Relaxed crystal structures

Sr7AgZr8(BO3)16 (P-1), relaxed in r2SCAN0:
{"group": "P-1", "cell": {"a": 9.995, "b": 10.012, "c": 12.343, "alpha": 67.23, "beta": 66.49, "gamma": 60.08}, "sites": [["Ag", "1a", 0, 0, 0], ["Sr", "1b", 0, 0, 0.5], ["Sr", "1c", 0, 0.5, 0], ["Sr", "1d", 0.5, 0, 0], ["Sr", "1e", 0.5, 0.5, 0], ["Sr", "1f", 0.5, 0, 0.5], ["Sr", "1g", 0, 0.5, 0.5], ["Sr", "1h", 0.5, 0.5, 0.5], ["Zr", "2i", 0.2461, 0.7552, 0.7538], ["Zr", "2i", 0.2471, 0.256, 0.7518], ["Zr", "2i", 0.2476, 0.7484, 0.2453], ["Zr", "2i", 0.2565, 0.2404, 0.2484], ["B", "2i", 0.1174, 0.1148, 0.1339], ["B", "2i", 0.1169, 0.6251, 0.6405], ["B", "2i", 0.1203, 0.1218, 0.642], ["B", "2i", 0.1245, 0.6071, 0.1377], ["B", "2i", 0.3659, 0.8917, 0.8666], ["B", "2i", 0.3805, 0.875, 0.3588], ["B", "2i", 0.3817, 0.3789, 0.3565], ["B", "2i", 0.3824, 0.3848, 0.8621], ["O", "2i", 0.0245, 0.2778, 0.8629], ["O", "2i", 0.0259, 0.7583, 0.8639], ["O", "2i", 0.0267, 0.7568, 0.3598], ["O", "2i", 0.0316, 0.2559, 0.361], ["O", "2i", 0.1368, 0.9723, 0.1246], ["O", "2i", 0.1465, 0.9747, 0.6412], ["O", "2i", 0.1488, 0.4771, 0.6374], ["O", "2i", 0.1603, 0.4576, 0.1335], ["O", "2i", 0.2355, 0.8686, 0.8768], ["O", "2i", 0.2365, 0.6557, 0.6393], ["O", "2i", 0.2423, 0.6372, 0.1392], ["O", "2i", 0.2428, 0.1284, 0.1417], ["O", "2i", 0.2426, 0.149, 0.6391], ["O", "2i", 0.2579, 0.8504, 0.3583], ["O", "2i", 0.2613, 0.3477, 0.3603], ["O", "2i", 0.2623, 0.3562, 0.8633], ["O", "2i", 0.3486, 0.0369, 0.8628], ["O", "2i", 0.3521, 0.5278, 0.3566], ["O", "2i", 0.3535, 0.5341, 0.8607], ["O", "2i", 0.3536, 0.0215, 0.3621], ["O", "2i", 0.4703, 0.7418, 0.6413], ["O", "2i", 0.4709, 0.7364, 0.1319], ["O", "2i", 0.4729, 0.2466, 0.6394], ["O", "2i", 0.4861, 0.2309, 0.1397]]}

Sr7MnZr8(BO3)16 (R-3), relaxed in r2SCAN0:
{"group": "R-3", "cell": {"a": 9.983, "c": 32.998}, "sites": [["Sr", "3a", 0, 0, 0], ["Sr", "9d", 0.5, 0, 0.5], ["Sr", "9e", 0.5, 0, 0], ["Mn", "3b", 0, 0, 0.5], ["Zr", "6c", 0, 0, 0.2491], ["Zr", "18f", 0.0029, 0.5009, 0.2486], ["B", "6c", 0, 0, 0.1208], ["B", "6c", 0, 0, 0.3804], ["B", "18f", 0.0001, 0.4996, 0.3809], ["B", "18f", 0.0056, 0.5023, 0.1218], ["O", "18f", 0.0177, 0.8049, 0.9529], ["O", "18f", 0.0186, 0.3061, 0.9528], ["O", "18f", 0.0187, 0.3093, 0.4542], ["O", "18f", 0.0185, 0.8182, 0.4579], ["O", "18f", 0.0266, 0.8787, 0.6202], ["O", "18f", 0.0288, 0.88, 0.1215], ["O", "18f", 0.0454, 0.1917, 0.2129], ["O", "18f", 0.0459, 0.1845, 0.7132]]}

Sr7CaZr8(BO3)16 (R-3), relaxed in r2SCAN0:
{"group": "R-3", "cell": {"a": 10.013, "c": 33.146}, "sites": [["Sr", "3a", 0, 0, 0], ["Sr", "9d", 0.5, 0, 0.5], ["Sr", "9e", 0.5, 0, 0], ["Ca", "3b", 0, 0, 0.5], ["Zr", "6c", 0, 0, 0.2496], ["Zr", "18f", 0.0013, 0.5008, 0.2493], ["B", "6c", 0, 0, 0.1204], ["B", "6c", 0, 0, 0.3802], ["B", "18f", 0.0001, 0.5002, 0.3804], ["B", "18f", 0.0025, 0.5012, 0.1207], ["O", "18f", 0.0184, 0.213, 0.9534], ["O", "18f", 0.0185, 0.207, 0.4558], ["O", "18f", 0.0191, 0.7114, 0.4539], ["O", "18f", 0.0187, 0.7127, 0.9533], ["O", "18f", 0.0273, 0.1479, 0.6203], ["O", "18f", 0.0284, 0.1484, 0.121], ["O", "18f", 0.0455, 0.8573, 0.213], ["O", "18f", 0.0462, 0.8612, 0.7129]]}

BaSr7Zr8(BO3)16 (R-3), relaxed in r2SCAN0:
{"group": "R-3", "cell": {"a": 10.073, "c": 33.378}, "sites": [["Ba", "3a", 0, 0, 0], ["Sr", "3b", 0, 0, 0.5], ["Sr", "9d", 0.5, 0, 0.5], ["Sr", "9e", 0.5, 0, 0], ["Zr", "6c", 0, 0, 0.2498], ["Zr", "18f", 0.0014, 0.5005, 0.2492], ["B", "6c", 0, 0, 0.1203], ["B", "6c", 0, 0, 0.3807], ["B", "18f", 0.0001, 0.5, 0.1204], ["B", "18f", 0.0025, 0.5005, 0.3809], ["O", "18f", 0.0178, 0.7153, 0.9538], ["O", "18f", 0.019, 0.2137, 0.4543], ["O", "18f", 0.0192, 0.7144, 0.4547], ["O", "18f", 0.0198, 0.2206, 0.9515], ["O", "18f", 0.0267, 0.1471, 0.6197], ["O", "18f", 0.0287, 0.1479, 0.1208], ["O", "18f", 0.0469, 0.861, 0.213], ["O", "18f", 0.0491, 0.8664, 0.7124]]}
